Relaxed structures from a DFT study of an O vacancy near the interface of amorphous Al2O3 on bixbyite In2O3(001)

They can include metastable forms and reference structures, such as a clean host or a free molecule. Learned potentials proposed many of the starting structures, and made any amorphous part.

A reaction's end (Al44In48O137), relaxed in r2SCAN:
229
Lattice="10.1571 0 0 0 10.1571 0 0 0 26.5713" pbc="T T T"
O 6.484 4.033 0.121
O 1.954 4.522 0.251
O 3.876 9.478 0.346
In 2.675 7.772 0.939
In 7.873 2.701 1.112
In 0.083 4.97 1.066
In 7.596 7.761 1.133
In 0.21 9.833 1.056
In 5.286 0.581 1.246
In 2.704 2.799 1.224
In 5.343 5.442 1.25
O 9.317 1.248 2.09
O 1.197 6.444 2.139
O 6.309 9.106 2.133
O 4.198 4.044 2.225
O 4.005 6.804 2.333
O 1.721 9.178 2.409
O 3.663 1.353 2.544
O 8.742 4.145 2.476
O 6.791 6.347 2.521
O 9.073 8.664 2.462
O 6.504 1.751 2.623
O 1.374 3.645 2.674
In 7.831 0.133 3.319
In 2.655 5.258 3.312
In 0.487 7.777 3.647
In 9.981 2.686 3.676
In 5.522 7.773 3.667
In 4.921 2.695 3.76
In 2.666 0.171 3.987
In 7.801 5.242 4.056
O 1.357 1.725 4.834
O 6.45 3.698 4.824
O 9.115 6.83 4.806
O 4.012 8.744 4.759
O 8.75 1.284 4.866
O 3.665 4.161 4.905
O 1.74 6.377 4.886
O 6.8 9.207 4.855
O 6.33 6.459 5.238
O 1.256 9.129 5.21
O 4.105 1.355 5.278
O 9.221 4.052 5.258
In 0.165 0.517 6.224
In 2.696 2.73 6.227
In 7.789 2.716 6.225
In 5.23 4.923 6.239
In 0.17 5.61 6.226
In 2.684 7.801 6.219
In 7.769 7.801 6.214
In 5.239 9.988 6.207
O 6.352 1.383 7.178
O 1.284 4.081 7.212
O 4.115 6.466 7.209
O 9.203 9.14 7.195
O 1.73 1.305 7.585
O 9.13 1.752 7.64
O 6.818 4.152 7.554
O 8.752 6.388 7.562
O 6.427 8.775 7.626
O 3.653 9.228 7.55
O 4.038 3.695 7.673
O 1.356 6.854 7.666
In 7.769 0.189 8.404
In 2.704 5.278 8.449
In 0.514 2.733 8.759
In 5.594 2.734 8.768
In 4.886 7.819 8.761
In 9.972 7.808 8.78
In 2.705 0.199 9.109
In 7.786 5.273 9.095
O 6.445 6.858 9.847
O 6.825 1.316 9.939
O 4.041 1.761 9.902
O 9.135 3.692 9.869
O 1.733 4.158 9.988
O 3.643 6.431 9.992
O 1.347 8.794 9.965
O 8.739 9.24 9.956
O 6.387 4.093 10.302
O 9.22 6.46 10.345
O 4.122 9.187 10.321
O 1.27 1.391 10.356
In 5.24 0.568 11.317
In 2.714 2.716 11.33
In 7.804 2.747 11.29
In 0.156 4.895 11.312
In 5.277 5.637 11.287
In 7.768 7.804 11.314
In 0.107 10.042 11.292
In 2.728 7.878 11.351
O 4.163 4.066 12.165
O 6.342 9.164 12.229
O 1.263 6.481 12.35
O 9.193 1.385 12.386
O 6.445 1.847 12.639
O 8.782 4.129 12.649
O 6.819 6.387 12.618
O 1.373 3.671 12.748
O 4.055 6.903 12.716
O 9.235 8.767 12.677
O 3.652 1.319 12.775
In 2.764 5.277 13.374
In 7.695 0.16 13.451
In 4.91 2.713 13.879
In 0.351 7.569 13.908
In 2.456 9.973 13.873
In 10.064 2.704 13.957
In 5.508 7.792 13.973
In 7.818 5.257 14.154
O 3.79 4.223 14.808
O 8.846 6.912 14.915
O 7.014 8.952 14.868
O 4.093 9.16 14.97
O 1.192 1.316 15.061
O 6.688 3.571 15.102
O 8.729 1.141 15.198
O 5.839 1.208 15.171
O 6.041 6.144 15.248
O 2.086 6.268 15.225
O 9.32 4.119 15.345
O 1.087 8.822 15.423
Al 7.269 1.998 15.784
Al 7.992 8.069 15.971
Al 0.037 0.138 16.073
Al 4.712 0.226 16.108
Al 5.998 4.751 16.274
Al 3.036 4.899 16.284
O 1.573 3.849 16.402
O 3.523 1.42 16.563
Al 1.933 2.082 16.742
Al 0.029 4.748 16.732
Al 1.661 7.28 16.679
O 9.145 9.054 16.914
O 4.599 4.129 17.128
O 0.097 6.484 17.2
O 7.448 4.865 17.388
O 7.055 7.586 17.359
O 0.639 1.056 17.514
O 7.287 2.044 17.548
O 5.575 9.866 17.549
O 2.828 6.114 17.622
O 1.449 8.494 18.017
O 9.732 3.931 18.33
Al 7.973 3.455 18.413
Al 7.579 6.303 18.406
Al 9.852 8.13 18.367
O 2.372 2.8 18.512
Al 4.114 3.127 18.5
Al 5.833 8.282 18.558
Al 6.485 0.787 18.701
O 4.123 7.983 18.965
Al 0.746 0.709 19.264
Al 2.583 8.704 19.349
O 4.994 1.788 19.381
Al 1.046 3.594 19.389
Al 3.36 6.2 19.384
O 6.18 6.567 19.383
O 8.886 6.944 19.452
O 4.249 4.515 19.636
O 6.797 9.381 19.591
O 9.726 9.533 19.604
O 6.912 3.893 19.718
O 2.44 0.256 19.764
O 7.689 1.423 20.029
O 0.263 2.178 20.176
O 1.849 4.865 20.294
O 2.093 7.309 20.292
Al 5.917 5.286 20.578
Al 8.214 9.825 20.651
Al 3.92 1 20.768
Al 6.465 2.546 20.903
O 4.273 6.248 21.192
Al 8.546 6.772 21.256
Al 3.661 4.218 21.4
O 3.082 2.455 21.517
Al 9.245 2.254 21.573
Al 1.646 6.162 21.639
O 5.523 1.206 21.735
O 7.285 5.663 21.724
O 5.425 3.929 21.781
O 7.882 8.361 21.796
O 3.726 9.483 21.769
O 9.149 0.523 22.021
O 10.034 6.112 22.005
O 7.738 2.936 22.096
Al 3.981 7.706 22.179
O 0.138 3.377 22.511
O 2.499 4.662 22.715
Al 1.821 2.845 22.82
O 1.48 0.96 22.945
O 2.393 7.342 22.858
Al 6.919 4.231 23.07
Al 2.927 10.145 23.199
Al 6.933 8.288 23.34
Al 10.15 0.069 23.396
Al 9.943 4.947 23.401
Al 5.723 1.182 23.476
O 5.21 7.729 23.478
O 0.105 8.565 23.952
O 6.891 10.015 23.984
O 4.101 0.916 24.121
O 6.159 2.725 24.163
O 8.418 4.662 24.163
O 6.112 5.385 24.166
O 7.941 7.369 24.433
Al 1.752 7.702 24.536
O 1.659 3.134 24.602
O 0.845 5.868 24.559
O 2.491 9.348 24.659
O 9.487 1.05 24.782
Al 4.824 6.361 24.882
Al 2.325 4.858 25.126
O 4.107 4.589 25.312
Al 7.481 5.786 25.257
Al 7.919 0.351 25.373
O 3.132 6.817 25.444
Al 9.443 7.766 25.389
Al 0.465 2.245 25.572
Al 5.271 3.278 25.572
Al 3.229 0.474 25.745
O 6.016 6.74 26.283
O 0.872 8.071 26.326
O 8.606 9.145 26.303
O 4.223 2.013 26.43
O 1.593 1.169 26.529
O 6.947 1.175 26.523
O 8.786 6.337 26.54
O 9.591 3.227 26.555

A reaction's end (Al44H2In48O137), relaxed in HSE06:
231
Lattice="10.1571 0 0 0 10.1571 0 0 0 26.5713" pbc="T T T"
O 6.453 3.993 0.168
O 1.95 4.5 0.245
O 3.87 9.482 0.355
In 2.671 7.782 0.951
In 7.868 2.688 1.12
In 0.088 4.948 1.081
In 7.611 7.758 1.142
In 0.204 9.845 1.075
In 5.283 0.577 1.248
In 2.706 2.798 1.235
In 5.349 5.434 1.26
O 9.301 1.247 2.095
O 1.185 6.439 2.13
O 6.308 9.097 2.114
O 4.182 4.051 2.232
O 3.998 6.795 2.314
O 1.703 9.175 2.402
O 3.647 1.349 2.539
O 8.728 4.141 2.472
O 6.784 6.352 2.513
O 9.065 8.674 2.465
O 6.482 1.737 2.622
O 1.355 3.644 2.666
In 7.809 0.132 3.322
In 2.637 5.255 3.309
In 0.464 7.767 3.641
In 9.958 2.69 3.678
In 5.5 7.778 3.651
In 4.894 2.689 3.761
In 2.634 0.175 3.984
In 7.77 5.235 4.051
O 3.974 8.738 4.728
O 1.322 1.721 4.821
O 6.414 3.702 4.812
O 9.08 6.82 4.786
O 6.757 9.205 4.832
O 8.718 1.294 4.854
O 3.634 4.154 4.899
O 1.707 6.374 4.863
O 9.179 4.049 5.247
O 6.286 6.451 5.213
O 1.221 9.13 5.186
O 4.06 1.355 5.263
In 0.124 0.514 6.211
In 2.654 2.735 6.222
In 7.743 2.72 6.213
In 5.183 4.927 6.235
In 0.13 5.606 6.207
In 2.641 7.798 6.199
In 7.714 7.793 6.19
In 5.176 9.974 6.185
O 6.284 1.389 7.141
O 9.132 9.144 7.137
O 1.243 4.088 7.193
O 4.062 6.463 7.198
O 6.76 4.144 7.541
O 8.694 6.378 7.53
O 3.588 9.23 7.511
O 1.674 1.319 7.56
O 9.072 1.747 7.622
O 1.301 6.843 7.62
O 6.346 8.76 7.583
O 3.984 3.705 7.668
In 7.667 0.192 8.33
In 2.652 5.307 8.458
In 0.452 2.758 8.725
In 9.909 7.796 8.719
In 5.523 2.734 8.755
In 4.803 7.819 8.758
In 2.629 0.189 9.079
In 7.723 5.275 9.075
O 6.366 6.832 9.823
O 8.57 9.198 9.843
O 6.746 1.322 9.901
O 3.967 1.761 9.912
O 9.067 3.702 9.852
O 1.22 8.859 9.852
O 1.667 4.167 9.958
O 3.559 6.474 10.008
O 1.188 1.423 10.309
O 6.309 4.1 10.285
O 9.161 6.464 10.307
O 4.072 9.205 10.26
In 10.057 10.084 11.05
In 5.17 0.539 11.284
In 2.656 2.737 11.292
In 7.704 2.765 11.258
In 0.102 4.9 11.288
In 5.181 5.638 11.271
In 7.68 7.785 11.256
In 2.667 8.014 11.505
O 4.107 4.028 12.169
O 6.274 9.145 12.21
O 9.053 1.401 12.296
O 1.159 6.353 12.448
O 9.153 8.834 12.526
H 1.44 0.861 12.569
O 6.355 1.817 12.608
O 8.715 4.127 12.633
O 6.797 6.38 12.603
O 1.33 3.631 12.712
O 4.051 6.805 12.741
O 3.572 1.263 12.833
H 0.827 0.76 12.986
In 7.643 0.145 13.387
In 2.712 5.254 13.414
In 0.327 7.742 13.744
In 4.886 2.711 13.834
In 9.961 2.777 13.889
In 5.515 7.724 13.948
In 7.854 5.32 14.141
In 2.619 0.059 14.334
O 3.76 4.146 14.815
O 7.009 8.959 14.849
O 8.912 6.985 14.859
O 4.193 9.009 15.044
O 1.055 1.576 15.119
O 6.715 3.564 15.081
O 0.942 9.191 15.072
O 5.78 1.238 15.211
O 8.655 1.159 15.152
O 9.33 4.178 15.328
O 6.111 6.125 15.28
O 2.276 6.275 15.375
Al 7.231 2.002 15.777
Al 8.029 8.094 15.931
Al 10.109 0.272 16.012
Al 4.793 0.118 16.113
O 3.32 1.105 16.256
Al 6.075 4.717 16.278
Al 3.113 4.846 16.314
O 1.604 3.88 16.485
Al 1.911 2.088 16.714
Al 0.027 4.708 16.74
Al 1.77 7.018 16.889
O 9.202 9.068 16.869
O 4.676 4.046 17.128
O 0.121 6.431 17.225
O 7.503 4.851 17.413
O 7.126 7.608 17.36
O 0.642 1.058 17.524
O 7.314 2.04 17.549
O 5.606 9.879 17.594
O 2.921 5.963 17.77
O 1.517 8.427 17.954
O 9.772 3.892 18.345
Al 9.882 8.159 18.317
Al 8.014 3.432 18.435
Al 7.638 6.311 18.397
O 2.484 2.743 18.482
Al 4.199 3.179 18.583
Al 5.896 8.28 18.573
Al 6.536 0.798 18.722
O 4.18 7.976 18.965
Al 0.793 0.708 19.259
Al 2.625 8.681 19.324
O 5.032 1.781 19.385
Al 1.134 3.571 19.363
O 6.234 6.557 19.377
O 8.934 6.967 19.44
Al 3.472 6.21 19.471
O 6.86 9.39 19.595
O 9.787 9.526 19.581
O 2.482 0.227 19.743
O 6.948 3.875 19.733
O 4.335 4.527 19.696
O 7.748 1.433 20.032
O 0.341 2.174 20.178
O 1.918 4.826 20.31
O 2.154 7.294 20.29
Al 5.989 5.285 20.6
Al 8.28 9.819 20.649
Al 3.961 0.989 20.777
Al 6.523 2.544 20.933
O 4.341 6.272 21.212
Al 8.603 6.78 21.246
Al 3.721 4.199 21.439
O 3.131 2.445 21.527
Al 9.302 2.256 21.568
Al 1.697 6.143 21.642
O 5.566 1.209 21.74
O 7.353 5.664 21.721
O 5.487 3.933 21.81
O 7.931 8.364 21.792
O 3.759 9.496 21.779
O 9.211 0.522 22.005
O 10.086 6.11 21.992
O 7.793 2.927 22.117
Al 4.016 7.721 22.203
O 0.178 3.39 22.499
O 2.552 4.654 22.723
Al 1.851 2.849 22.825
O 2.428 7.338 22.855
O 1.511 0.972 22.952
Al 6.965 4.222 23.097
Al 2.958 0.004 23.205
Al 6.97 8.302 23.334
Al 0.028 0.076 23.407
Al 9.981 4.955 23.396
Al 5.751 1.188 23.488
O 5.253 7.739 23.482
O 0.138 8.573 23.953
O 6.925 10.025 23.977
O 4.13 0.923 24.129
O 6.184 2.728 24.178
O 8.457 4.685 24.165
O 6.152 5.392 24.166
O 7.977 7.398 24.432
O 0.886 5.87 24.544
Al 1.781 7.699 24.537
O 1.665 3.143 24.599
O 2.521 9.349 24.651
O 9.505 1.058 24.776
Al 4.852 6.346 24.895
Al 2.347 4.862 25.137
Al 7.516 5.829 25.243
O 4.13 4.585 25.306
Al 7.941 0.357 25.378
O 3.16 6.809 25.444
Al 9.475 7.789 25.4
Al 0.477 2.258 25.579
Al 5.278 3.262 25.589
Al 3.232 0.477 25.755
O 6.045 6.719 26.285
O 0.901 8.079 26.318
O 8.635 9.158 26.312
O 4.218 2.007 26.434
O 1.593 1.172 26.53
O 6.951 1.165 26.521
O 8.806 6.356 26.537
O 9.586 3.221 26.561

A reaction's end (Al44H2In48O137), relaxed in HSE06:
231
Lattice="10.1571 0 0 0 10.1571 0 0 0 26.5713" pbc="T T T"
O 6.457 3.993 0.167
O 1.955 4.495 0.247
O 3.881 9.482 0.355
In 2.686 7.777 0.95
In 7.879 2.689 1.119
In 0.098 4.949 1.081
In 7.623 7.759 1.147
In 0.22 9.839 1.075
In 5.296 0.573 1.248
In 2.719 2.796 1.237
In 5.365 5.437 1.269
O 9.319 1.245 2.094
O 1.204 6.434 2.139
O 6.324 9.096 2.128
O 4.198 4.049 2.233
O 4.016 6.798 2.328
O 1.725 9.172 2.408
O 3.67 1.348 2.543
O 8.747 4.139 2.476
O 6.805 6.349 2.523
O 9.085 8.669 2.469
O 6.504 1.733 2.624
O 1.376 3.644 2.672
In 7.834 0.132 3.324
In 2.658 5.253 3.318
In 0.493 7.768 3.647
In 9.984 2.687 3.679
In 5.532 7.773 3.67
In 4.924 2.688 3.759
In 2.672 0.165 3.987
In 7.805 5.238 4.06
O 1.358 1.714 4.814
O 6.449 3.697 4.813
O 9.116 6.825 4.8
O 4.016 8.737 4.753
O 8.754 1.287 4.856
O 3.667 4.149 4.901
O 1.738 6.373 4.883
O 6.802 9.2 4.85
O 6.333 6.453 5.231
O 1.261 9.123 5.196
O 4.107 1.345 5.265
O 9.215 4.053 5.253
In 0.164 0.511 6.212
In 2.693 2.717 6.214
In 7.781 2.714 6.217
In 5.226 4.918 6.232
In 0.162 5.616 6.226
In 2.681 7.796 6.215
In 7.771 7.799 6.212
In 5.235 9.979 6.204
O 6.347 1.376 7.16
O 1.283 4.081 7.186
O 4.106 6.456 7.195
O 9.201 9.14 7.183
O 1.726 1.292 7.543
O 6.801 4.143 7.541
O 3.648 9.216 7.541
O 9.12 1.749 7.615
O 8.75 6.391 7.551
O 6.42 8.772 7.614
O 4.028 3.684 7.657
O 1.348 6.859 7.662
In 7.764 0.191 8.393
In 2.692 5.266 8.431
In 0.493 2.749 8.722
In 4.884 7.808 8.748
In 5.565 2.714 8.751
In 9.974 7.825 8.79
In 2.675 0.182 9.094
In 7.774 5.273 9.073
O 9.104 3.697 9.844
O 6.433 6.839 9.835
O 6.782 1.309 9.909
O 4.011 1.734 9.901
O 8.74 9.258 9.934
O 1.709 4.169 9.965
O 3.652 6.401 9.96
O 1.337 8.801 10.003
O 1.235 1.426 10.245
O 6.357 4.086 10.269
O 9.21 6.462 10.315
O 4.102 9.16 10.295
In 5.204 0.539 11.299
In 2.666 2.678 11.317
In 7.74 2.755 11.261
In 0.133 4.889 11.287
In 5.272 5.599 11.284
In 2.746 7.796 11.314
In 7.763 7.805 11.28
In 0.092 10.126 11.303
O 4.128 4.021 12.15
O 6.319 9.144 12.198
O 9.041 1.426 12.341
O 1.212 6.401 12.399
O 6.384 1.826 12.61
O 8.744 4.148 12.614
O 6.829 6.386 12.601
O 9.193 8.772 12.618
H 1.211 0.479 12.726
O 1.346 3.643 12.71
O 4.083 6.779 12.687
O 3.642 1.29 12.787
H 2.229 8.67 12.837
In 7.66 0.136 13.411
In 2.736 5.239 13.382
In 4.903 2.71 13.833
In 0.361 7.667 13.842
In 9.979 2.723 13.863
In 5.493 7.747 13.93
In 7.846 5.294 14.141
In 2.477 0.14 14.196
O 3.768 4.172 14.805
O 6.985 8.938 14.848
O 8.893 6.944 14.895
O 4.121 9.087 14.911
O 1.02 1.552 15.139
O 6.701 3.563 15.078
O 8.636 1.118 15.178
O 5.774 1.234 15.195
O 6.071 6.122 15.25
O 0.962 9.116 15.169
O 9.324 4.138 15.308
O 2.195 6.282 15.32
Al 7.221 1.992 15.774
Al 7.997 8.074 15.936
Al 10.096 0.23 16.034
Al 4.727 0.13 16.056
O 3.304 1.156 16.238
Al 6.037 4.722 16.261
Al 3.081 4.851 16.296
O 1.587 3.875 16.471
Al 1.884 2.081 16.721
Al 0.007 4.701 16.72
Al 1.73 7.056 16.847
O 9.159 9.046 16.89
O 4.643 4.051 17.119
O 0.105 6.421 17.22
O 7.073 7.588 17.347
O 7.47 4.85 17.398
O 0.62 1.043 17.535
O 7.279 2.038 17.544
O 5.549 9.871 17.553
O 2.9 5.996 17.72
O 1.482 8.427 17.968
O 9.744 3.884 18.327
Al 9.856 8.147 18.329
Al 7.984 3.432 18.419
Al 7.599 6.305 18.392
O 2.448 2.744 18.481
Al 5.854 8.279 18.548
Al 4.165 3.171 18.567
Al 6.489 0.788 18.694
O 4.146 7.97 18.96
Al 0.764 0.701 19.268
Al 2.597 8.681 19.327
O 4.999 1.775 19.375
Al 1.099 3.571 19.354
Al 3.427 6.201 19.448
O 6.202 6.557 19.375
O 8.902 6.957 19.435
O 6.822 9.385 19.568
O 9.756 9.519 19.59
O 6.925 3.876 19.724
O 4.302 4.523 19.68
O 2.455 0.225 19.753
O 7.709 1.421 20.022
O 0.311 2.175 20.178
O 1.886 4.838 20.284
O 2.127 7.295 20.291
Al 5.962 5.283 20.592
Al 8.241 9.822 20.636
Al 3.938 0.987 20.773
Al 6.503 2.54 20.921
O 4.31 6.261 21.206
Al 8.578 6.777 21.242
Al 3.703 4.202 21.429
O 3.112 2.446 21.522
Al 9.284 2.254 21.573
Al 1.677 6.142 21.637
O 5.545 1.209 21.736
O 7.328 5.662 21.718
O 5.465 3.931 21.801
O 7.9 8.364 21.784
O 3.745 9.49 21.779
O 9.185 0.52 22.004
O 10.064 6.111 21.992
O 7.773 2.929 22.106
Al 4 7.713 22.197
O 0.161 3.385 22.506
O 2.523 4.654 22.705
Al 1.836 2.846 22.82
O 1.499 0.966 22.949
O 2.414 7.334 22.858
Al 6.952 4.226 23.086
Al 2.948 0 23.206
Al 6.954 8.301 23.334
Al 0.013 0.073 23.4
Al 9.972 4.955 23.396
Al 5.741 1.189 23.482
O 5.238 7.732 23.48
O 0.132 8.573 23.957
O 6.913 10.024 23.98
O 4.121 0.922 24.128
O 6.177 2.728 24.174
O 8.446 4.685 24.161
O 6.144 5.391 24.169
O 7.968 7.4 24.432
O 0.88 5.866 24.548
Al 1.777 7.698 24.54
O 1.664 3.138 24.596
O 2.518 9.347 24.656
O 9.501 1.055 24.777
Al 4.845 6.346 24.895
Al 2.339 4.854 25.137
Al 7.511 5.828 25.241
O 4.122 4.583 25.294
Al 7.937 0.353 25.377
Al 9.469 7.789 25.4
O 3.156 6.811 25.454
Al 0.478 2.251 25.579
Al 5.277 3.268 25.584
Al 3.237 0.475 25.755
O 6.042 6.718 26.288
O 0.898 8.078 26.326
O 8.632 9.157 26.315
O 4.224 2.007 26.435
O 1.598 1.17 26.532
O 6.957 1.165 26.525
O 8.806 6.354 26.536
O 9.593 3.222 26.56

A reaction's end (Al44In48O137), relaxed in HSE06:
229
Lattice="10.1571 0 0 0 10.1571 0 0 0 26.5713" pbc="T T T"
O 6.436 3.994 0.175
O 1.938 4.495 0.255
O 3.865 9.492 0.365
In 2.676 7.782 0.95
In 7.865 2.694 1.123
In 0.082 4.957 1.081
In 7.607 7.764 1.147
In 0.208 9.84 1.076
In 2.708 2.798 1.241
In 5.285 0.581 1.252
In 5.352 5.443 1.271
O 9.311 1.247 2.106
O 1.192 6.435 2.148
O 6.312 9.102 2.138
O 4.187 4.055 2.243
O 4.005 6.805 2.336
O 1.713 9.178 2.421
O 8.74 4.141 2.485
O 6.794 6.353 2.531
O 9.073 8.67 2.478
O 3.663 1.354 2.557
O 6.495 1.739 2.635
O 1.373 3.641 2.687
In 7.827 0.136 3.329
In 2.65 5.256 3.321
In 9.98 2.685 3.685
In 0.487 7.773 3.652
In 5.524 7.778 3.673
In 4.917 2.697 3.767
In 2.666 0.171 3.997
In 7.801 5.241 4.064
O 1.355 1.72 4.844
O 6.447 3.7 4.828
O 9.115 6.825 4.813
O 4.014 8.745 4.764
O 8.752 1.288 4.871
O 3.664 4.158 4.915
O 1.737 6.378 4.89
O 6.798 9.206 4.86
O 6.33 6.459 5.24
O 1.259 9.129 5.213
O 4.104 1.355 5.284
O 9.216 4.054 5.262
In 0.165 0.516 6.228
In 2.696 2.73 6.233
In 7.787 2.717 6.228
In 5.228 4.924 6.242
In 0.168 5.609 6.23
In 2.683 7.801 6.222
In 7.767 7.801 6.216
In 5.237 9.988 6.211
O 6.353 1.383 7.179
O 1.285 4.082 7.214
O 4.11 6.465 7.211
O 9.198 9.142 7.193
O 1.727 1.307 7.591
O 9.13 1.75 7.639
O 6.814 4.151 7.554
O 8.752 6.39 7.564
O 6.422 8.778 7.624
O 3.652 9.226 7.552
O 4.038 3.7 7.675
O 1.352 6.852 7.664
In 7.765 0.192 8.398
In 2.702 5.28 8.45
In 0.512 2.736 8.758
In 5.593 2.736 8.768
In 4.883 7.82 8.76
In 9.97 7.807 8.777
In 2.704 0.2 9.111
In 7.784 5.273 9.093
O 6.439 6.854 9.842
O 6.823 1.323 9.932
O 4.041 1.76 9.902
O 9.134 3.694 9.868
O 8.735 9.238 9.941
O 1.726 4.159 9.983
O 3.643 6.437 9.988
O 1.342 8.798 9.966
O 6.387 4.097 10.296
O 9.217 6.459 10.339
O 4.118 9.19 10.315
O 1.27 1.393 10.352
In 5.24 0.57 11.31
In 2.714 2.72 11.327
In 7.798 2.753 11.287
In 0.155 4.897 11.31
In 5.274 5.638 11.283
In 7.762 7.805 11.303
In 0.093 10.051 11.27
In 2.729 7.881 11.35
O 4.154 4.075 12.158
O 6.352 9.175 12.214
O 9.186 1.386 12.378
O 1.263 6.478 12.36
O 6.442 1.847 12.63
O 8.78 4.132 12.639
O 6.817 6.389 12.607
O 1.37 3.672 12.741
O 4.057 6.901 12.711
O 9.234 8.777 12.651
O 3.656 1.327 12.767
In 7.693 0.162 13.443
In 2.767 5.276 13.379
In 4.911 2.707 13.875
In 10.067 2.698 13.946
In 0.343 7.596 13.883
In 2.474 9.97 13.871
In 5.515 7.784 13.965
In 7.824 5.256 14.146
O 3.8 4.217 14.803
O 7.025 8.938 14.847
O 8.854 6.911 14.887
O 1.186 1.303 15.046
O 4.114 9.166 14.951
O 6.693 3.569 15.099
O 8.726 1.136 15.189
O 5.844 1.213 15.171
O 6.062 6.138 15.238
O 2.108 6.247 15.236
O 9.325 4.108 15.329
O 1.091 8.806 15.411
Al 7.275 1.999 15.783
Al 7.996 8.055 15.957
Al 0.046 0.126 16.062
Al 4.721 0.223 16.101
Al 5.998 4.747 16.265
Al 3.035 4.889 16.281
O 1.574 3.833 16.396
O 3.52 1.405 16.54
Al 1.938 2.069 16.735
Al 0.029 4.732 16.719
Al 1.651 7.251 16.679
O 9.15 9.043 16.896
O 4.601 4.127 17.125
O 0.084 6.466 17.182
O 7.443 4.864 17.389
O 7.061 7.587 17.355
O 0.652 1.039 17.505
O 7.29 2.043 17.549
O 2.816 6.094 17.63
O 5.576 9.868 17.55
O 1.444 8.469 18.016
O 9.73 3.922 18.318
Al 7.97 3.457 18.409
Al 7.583 6.305 18.402
Al 9.846 8.135 18.358
O 2.377 2.79 18.505
Al 4.115 3.13 18.502
Al 5.836 8.282 18.557
Al 6.482 0.79 18.704
O 4.125 7.972 18.954
Al 0.753 0.706 19.257
Al 2.587 8.693 19.341
O 4.99 1.788 19.381
Al 1.049 3.591 19.374
Al 3.344 6.187 19.387
O 6.192 6.571 19.385
O 8.889 6.948 19.447
O 4.254 4.513 19.637
O 6.8 9.386 19.586
O 9.725 9.538 19.591
O 6.918 3.89 19.721
O 2.442 0.243 19.761
O 7.687 1.423 20.039
O 0.263 2.177 20.163
O 1.85 4.877 20.263
O 2.109 7.313 20.305
Al 5.921 5.289 20.578
Al 8.219 9.825 20.645
Al 3.916 1.001 20.772
Al 6.464 2.55 20.909
O 4.273 6.242 21.191
Al 8.549 6.773 21.252
Al 3.667 4.217 21.395
O 3.079 2.456 21.514
Al 9.239 2.251 21.562
Al 1.655 6.155 21.639
O 5.515 1.216 21.74
O 7.29 5.664 21.723
O 5.429 3.934 21.782
O 7.883 8.363 21.792
O 3.726 9.487 21.779
O 9.161 0.521 22.016
O 10.041 6.114 21.999
O 7.736 2.933 22.105
Al 3.978 7.703 22.177
O 0.131 3.378 22.495
O 2.484 4.658 22.685
Al 1.811 2.849 22.81
O 2.399 7.336 22.867
O 1.485 0.965 22.956
Al 6.927 4.238 23.074
Al 2.933 10.151 23.208
Al 6.93 8.302 23.335
Al 10.154 0.078 23.403
Al 9.959 4.949 23.394
Al 5.72 1.196 23.481
O 5.215 7.725 23.472
O 0.117 8.577 23.965
O 6.889 10.026 23.986
O 4.103 0.922 24.133
O 6.155 2.733 24.176
O 8.429 4.69 24.157
O 6.124 5.388 24.178
O 7.946 7.406 24.439
Al 1.762 7.702 24.543
O 1.635 3.149 24.592
O 0.86 5.87 24.557
O 2.502 9.349 24.665
O 9.484 1.056 24.785
Al 4.825 6.353 24.893
Al 2.315 4.855 25.141
Al 7.496 5.829 25.238
O 4.096 4.589 25.292
Al 7.918 0.354 25.379
Al 9.452 7.792 25.402
O 3.138 6.821 25.468
Al 0.46 2.255 25.58
Al 5.258 3.279 25.581
Al 3.223 0.479 25.755
O 6.024 6.724 26.292
O 0.879 8.084 26.34
O 8.614 9.158 26.322
O 4.21 2.014 26.441
O 1.584 1.178 26.537
O 6.947 1.165 26.537
O 8.789 6.355 26.54
O 9.578 3.225 26.568
